Relaxed structures: P-1 CaGe2O5(100) on P42/nmc ZrO2(101)

2 cells of CaGe2O5(100) on 3 of ZrO2(101), with [011] along [1-1-1]; the film is strained by −2.2% and −4.7% in the plane and +2.5% along its normal. The learned potential PET-MAD placed the film on the substrate, for up to three pairs of terminations. DFT then relaxed up to 6 Å on each side of the interface, with the rest of the substrate held and the rest of the film rigid, and the same atoms of each slab alone.

The interface (16 Ca, 32 Ge, 164 O and 42 Zr atoms), relaxed in r2SCAN+rVV10:
254
Lattice="3.5958 6.3232 0 -7.1917 6.3232 0 0 0 56" pbc="T T F"
O -5.413 5.756 7.251
O -1.818 5.756 7.251
O 1.778 5.756 7.251
O 0.002 2.259 7.467
O -3.594 8.582 7.467
O 0.002 8.582 7.467
Zr -5.399 7.638 8.081
Zr -1.803 7.638 8.081
Zr 1.793 7.638 8.081
Zr -3.577 4.576 8.197
Zr 0.019 4.576 8.197
Zr -3.577 10.899 8.197
O -1.791 3.701 8.769
O 1.805 3.701 8.769
O -1.791 10.024 8.769
O -0.009 0.112 9.028
O -3.604 6.436 9.028
O -0.009 6.436 9.028
O -5.399 7.86 10.165
O -1.803 7.86 10.165
O 1.793 7.86 10.165
O -3.591 4.298 10.433
O 0.005 4.298 10.433
O -3.591 10.621 10.433
Zr -1.796 3.415 11.025
Zr 1.799 3.415 11.025
Zr -1.796 9.738 11.025
Zr 0.002 0.289 11.08
Zr -3.594 6.612 11.08
Zr 0.002 6.612 11.08
O -5.393 5.743 11.652
O -1.797 5.743 11.652
O 1.799 5.743 11.652
O -0.001 2.171 11.931
O -3.597 8.495 11.931
O -0.001 8.495 11.931
O -1.798 3.611 13.115
O 1.798 3.611 13.115
O -1.798 9.934 13.115
O 0 0.022 13.409
O -3.596 6.346 13.409
O 0 6.346 13.409
Zr 0 2.328 14.002
Zr -5.394 5.489 14.002
Zr -1.798 5.489 14.002
Zr 1.798 5.489 14.002
Zr -3.596 8.651 14.002
Zr 0 8.651 14.002
O -5.394 7.795 14.594
O -1.798 7.795 14.594
O 1.798 7.795 14.594
O -3.596 4.206 14.888
O 0 4.206 14.888
O -3.596 10.53 14.888
O -5.394 5.655 16.072
O -1.798 5.655 16.072
O 1.798 5.655 16.072
O 0 2.067 16.367
O -3.596 8.39 16.367
O 0 8.39 16.367
Zr -3.596 4.372 16.959
Zr 0 4.372 16.959
Zr -5.394 7.534 16.959
Zr -1.798 7.534 16.959
Zr 1.798 7.534 16.959
Zr -3.596 10.696 16.959
O -1.798 3.516 17.551
O 1.798 3.516 17.551
O -1.798 9.839 17.551
O -3.596 6.251 17.846
O 0 6.251 17.846
O -3.596 12.575 17.846
O -5.394 7.7 19.03
O -1.798 7.7 19.03
O 1.798 7.7 19.03
O -3.596 4.112 19.325
O 0 4.112 19.325
O -3.596 10.435 19.325
Zr 0 0.094 19.917
Zr -1.798 3.256 19.917
Zr 1.798 3.256 19.917
Zr -3.596 6.417 19.917
Zr 0 6.417 19.917
Zr -1.798 9.579 19.917
O -5.394 5.561 20.509
O -1.798 5.561 20.509
O 1.798 5.561 20.509
O 0 1.973 20.804
O -3.596 8.296 20.804
O 0 8.296 20.804
O -1.834 3.426 21.979
O 1.73 3.391 21.998
O -1.764 9.772 22.004
O 0.04 6.09 22.246
O -3.626 6.133 22.287
O -3.575 12.535 22.304
Zr 1.831 5.273 22.776
Zr 0.005 2.154 22.89
Zr -5.39 5.308 22.891
Zr -1.776 5.345 22.943
Zr -3.502 8.439 22.88
Zr -0.008 8.508 22.872
O -1.753 7.522 23.19
O 1.773 7.621 23.496
O -5.324 7.645 23.552
O -3.597 10.335 23.728
O -0.194 3.977 23.799
O -3.569 4.066 23.825
O 1.642 5.38 24.765
O -5.489 5.47 24.961
O -1.768 5.601 25.082
O 0.027 1.801 25.207
O -3.385 8.194 25.225
O -0.127 8.214 25.247
Zr 1.765 7.256 25.605
Zr -5.225 7.44 25.695
Zr -0.01 4.216 25.818
Zr -3.553 10.52 25.806
Zr -3.604 4.201 25.863
Zr -1.654 7.284 26.348
O 1.825 3.233 26.423
O -1.811 3.327 26.44
O 3.139 5.937 26.677
O 0.232 6.119 26.741
O -1.783 9.721 26.688
O -3.772 6.14 26.758
O -1.671 7.16 28.422
Ca 2.017 6.162 28.685
O -6.411 6.946 28.894
Ca -3.967 6.527 28.978
O 0.228 4.985 29.403
O -1.897 1.796 29.698
Ge -1.046 6.067 29.806
Ca 0.222 2.751 29.968
O -4.114 8.434 30.006
Ca -1.931 9.103 30.112
O -2.483 5.188 30.221
O -5.029 5.038 30.38
Ge -6.399 6.123 30.434
O -4.246 11.485 30.54
O -0.654 7.249 31.041
Ge 1.039 8.244 31.331
O -0.118 9.585 31.468
O -6.154 7.334 31.64
O 1.534 3.415 31.696
Ge -3.63 5.028 31.809
Ge -4.503 8.295 31.789
O -1.055 2.852 32.048
O -3.495 6.804 32.014
Ge 1.814 5.091 32.075
O 1.793 6.848 32.155
O -2.868 9.148 32.22
O -4.952 5.036 33.154
O 0.324 5.117 33.201
O -2.395 4.971 33.26
Ge -0.999 3.961 33.391
O -4.142 11.354 33.416
Ca -1.673 7.245 33.459
Ge -2.716 10.34 33.464
Ca -0.055 1.079 33.649
O -5.022 8.445 33.792
O 0.334 8.49 33.862
O -0.588 3.202 34.954
O -2.386 9.525 34.954
Ca -3.832 4.33 35.149
Ca 1.562 4.33 35.149
Ge -4.675 7.602 35.301
Ge 0.719 7.602 35.301
O -3.232 6.651 35.361
O 2.162 6.651 35.361
O -6.042 6.569 35.572
O -0.648 6.569 35.572
O -2.769 2.501 36.534
O -4.567 8.824 36.534
O -2.145 4.813 36.585
O -3.943 11.136 36.585
Ge -0.245 0.229 36.89
Ge -1.145 3.39 36.89
Ge -2.043 6.552 36.89
Ge -2.943 9.713 36.89
O -0.143 1.968 37.194
O 0.48 4.279 37.246
O -1.941 8.291 37.194
O -1.318 10.603 37.246
O -3.438 6.535 38.208
O 1.956 6.535 38.208
O -6.249 6.452 38.419
O -0.855 6.452 38.419
Ge -4.805 5.502 38.479
Ge 0.589 5.502 38.479
Ca -5.649 8.773 38.631
Ca -0.255 8.773 38.631
O -1.701 3.578 38.826
O -3.499 9.902 38.826
O -4.452 4.696 40.008
O 0.942 4.696 40.008
Ca -2.302 5.824 40.204
Ca 3.092 5.824 40.204
O 0.096 1.821 40.416
Ge -1.347 2.772 40.356
O -1.702 8.144 40.416
Ge -3.145 9.095 40.356
O -4.512 8.062 40.627
O 0.882 8.062 40.627
O -1.239 3.994 41.589
O -6.009 6.306 41.64
O -0.615 6.306 41.64
O -3.037 10.317 41.589
Ge -5.008 4.883 41.945
Ge 0.385 4.883 41.945
Ge -5.907 8.045 41.945
Ge -0.513 8.045 41.945
O 1.387 3.461 42.249
O -0.411 9.784 42.249
O -3.384 5.773 42.301
O 2.01 5.773 42.301
O -0.11 1.705 43.263
O -1.908 8.028 43.263
Ge -3.267 7.012 43.486
Ge 2.127 7.012 43.486
O -4.718 7.943 43.487
O 0.676 7.943 43.487
Ca -2.34 3.927 43.74
Ca -4.138 10.25 43.74
O -5.586 4.989 43.849
O -0.192 4.989 43.849
O -2.875 6.208 45.003
O 2.519 6.208 45.003
Ca -6.112 7.353 45.308
Ca -0.718 7.353 45.308
Ge 0.158 4.266 45.427
Ge -1.639 10.589 45.427
O 1.613 3.321 45.553
O -0.184 9.644 45.553
O -1.191 3.257 45.855
O -2.989 9.58 45.855
O -5.109 5.605 46.493
O 0.285 5.605 46.493
Ge -3.463 6.396 46.774
Ge 1.931 6.396 46.774
O -4.508 7.826 46.933
O 0.885 7.826 46.933
Ge -2.668 3.301 47.24
Ge -4.466 9.625 47.24
O -0.126 1.043 47.263
O -1.924 7.366 47.263
O -2.572 5.059 47.419
O 2.821 5.059 47.419
Ge -0.122 2.473 48.176
Ge -1.92 8.796 48.176
O 1.307 3.285 48.435
O -0.491 9.608 48.435
O -1.562 3.108 48.741
O -3.36 9.432 48.741

The strained slab of P-1 CaGe2O5(100) alone (16 Ca, 32 Ge and 80 O atoms), relaxed in r2SCAN+rVV10:
128
Lattice="3.5958 6.3232 0 -7.1917 6.3232 0 0 0 33.6" pbc="T T F"
O -1.679 7.206 6.783
Ca 1.919 6.361 6.854
O -6.598 6.903 6.85
Ca -3.842 6.576 6.978
O 0.242 5.077 7.544
O -2.035 1.854 7.911
Ge -1.061 6.127 8.027
Ca 0.072 2.82 8.128
O -4.164 8.391 8.052
Ca -1.925 9.063 8.234
O -5.007 5.081 8.327
O -2.441 5.119 8.407
Ge -6.408 6.12 8.412
O 2.928 5.168 8.586
O -0.664 7.202 9.378
O -6.189 7.334 9.633
Ge 0.948 8.238 9.6
O -0.2 9.602 9.624
O 1.512 3.413 9.759
Ge -4.544 8.284 9.834
Ge -3.63 5.038 9.885
Ge 1.822 5.084 10.143
O -3.522 6.812 10.084
O -1.095 2.852 10.192
O 1.846 6.831 10.247
O -2.922 9.155 10.284
O -4.991 5.069 11.214
O 0.337 5.115 11.29
O -2.42 4.98 11.373
Ge -1.002 3.996 11.496
Ge -2.727 10.337 11.532
O -4.159 11.332 11.503
Ca -1.737 7.257 11.569
Ca -0.041 1.06 11.709
O -5.046 8.424 11.861
O 0.334 8.453 11.904
O -0.598 3.196 13.027
O -2.396 9.519 13.027
Ca -3.842 4.324 13.223
Ca 1.551 4.324 13.223
O -3.242 6.644 13.435
O 2.151 6.644 13.435
Ge -4.686 7.595 13.375
Ge 0.708 7.595 13.375
O -6.053 6.562 13.646
O -0.659 6.562 13.646
O -2.78 2.494 14.608
O -4.578 8.817 14.608
O -2.156 4.806 14.659
O -3.954 11.13 14.659
Ge -1.155 3.383 14.964
Ge -2.054 6.545 14.964
Ge 3.34 6.545 14.964
Ge -2.953 9.707 14.964
O -0.154 1.961 15.268
O 0.47 4.273 15.32
O -1.952 8.284 15.268
O -1.328 10.596 15.32
O -3.449 6.529 16.282
O 1.945 6.529 16.282
O -6.259 6.446 16.493
O -0.865 6.446 16.493
Ge -4.816 5.495 16.553
Ge 0.578 5.495 16.553
Ca -5.659 8.767 16.705
Ca -0.265 8.767 16.705
O -1.711 3.572 16.9
O -3.509 9.895 16.9
O -4.462 4.689 18.082
O 0.932 4.689 18.082
Ca -2.313 5.817 18.278
Ca 3.081 5.817 18.278
Ge -1.358 2.765 18.43
Ge -3.156 9.088 18.43
O 0.086 1.814 18.49
O -1.712 8.138 18.49
O -4.523 8.055 18.701
O 0.871 8.055 18.701
O -1.25 3.987 19.663
O -6.02 6.3 19.714
O -0.626 6.3 19.714
O -3.048 10.311 19.663
Ge -5.019 4.877 20.019
Ge 0.375 4.877 20.019
Ge -5.918 8.038 20.019
Ge -0.524 8.038 20.019
O 1.376 3.454 20.322
O -0.422 9.777 20.322
O -3.394 5.766 20.375
O 2 5.766 20.375
O -0.121 1.699 21.337
O -1.919 8.022 21.337
Ge -3.277 7.006 21.56
Ge 2.116 7.006 21.56
O -4.729 7.936 21.561
O 0.665 7.936 21.561
Ca -2.351 3.921 21.814
Ca -4.149 10.244 21.814
O -5.597 4.982 21.923
O -0.203 4.982 21.923
O -2.886 6.201 23.077
O 2.508 6.201 23.077
Ca -6.122 7.347 23.382
Ca -0.728 7.347 23.382
Ge 0.148 4.259 23.5
Ge -1.65 10.582 23.5
O 1.603 3.314 23.627
O -0.195 9.637 23.627
O -1.202 3.25 23.928
O -3 9.573 23.928
O -5.119 5.598 24.566
O 0.274 5.598 24.566
Ge -3.473 6.389 24.848
Ge 1.921 6.389 24.848
O -4.519 7.819 25.007
O 0.875 7.819 25.007
O -0.136 1.036 25.337
Ge -2.679 3.295 25.313
O -1.934 7.359 25.337
Ge -4.477 9.618 25.313
O -2.583 5.052 25.493
O 2.811 5.052 25.493
Ge -0.132 2.466 26.25
Ge -1.93 8.789 26.25
O 1.296 3.278 26.509
O -0.502 9.601 26.509
O -1.573 3.102 26.815
O -3.371 9.425 26.815
